Crystal record: Cu3PSb (P-6m2)

Cu3PSb was built from Zn3PAs (P-6m2; itself a randomly generated crystal) by replacing Zn by Cd, then replacing Cd by Cu, then replacing As by Sb.

Method
GPAW relaxed the cell in PBEsol, with GPAW's PBE PAW data sets, plane waves to 550 eV, Gaussian smearing of 0.1 eV. A copy was also relaxed with the machine-learned potential PET-MAD-S 1.6.

Computing times, on virtual CPUs of a shared server
Method | k-points | One run
PBEsol (GPAW) | 11×11×5 | 78 s on 2 CPUs
PET-MAD-S 1.6 | n/a | under 1 s on 1 CPU
One run is the wall time to compute the 5-atom cell from scratch, at fixed geometry with those k-points, plus any analysis of its bands, orbitals and charges, which differs between methods.

A machine-learned potential finds that this structure, once disturbed, distorts and gains at least 125 meV per atom. The density of states is a broadened average over interpolated bands, and can be 20% or more from the value at the Fermi level itself. The formation energy's elemental references include orthorhombic P.

Structure
The crystal is hexagonal (P-6m2). Its primitive cell in POSCAR format:
Cu3PSb
1.0
3.9916 0 0
-1.9958 3.4569 0
0 0 6.6823
P Cu Sb
1 3 1
Direct
0 0 0.5
0.6667 0.3333 0.5
0 0 0.1787
0 0 0.8213
0.6667 0.3333 0

Properties
Property | PBEsol | PET-MAD-S 1.6
Formation energy (eV/atom) | 0.201 | 0.175
Volume per atom (Å³) | 18.44 | 18.69
Density of states at E_F (states/eV per atom) | 0.60 | n/a

It has no band gap in PBEsol, and the states at the Fermi level are mainly Cu d and Sb p.

Stability
At 0 K, PET-MAD-S 1.6 finds it unstable, with imaginary vibration at the zone centre (down to 80i cm⁻¹). In PBEsol it is unstable against its elements.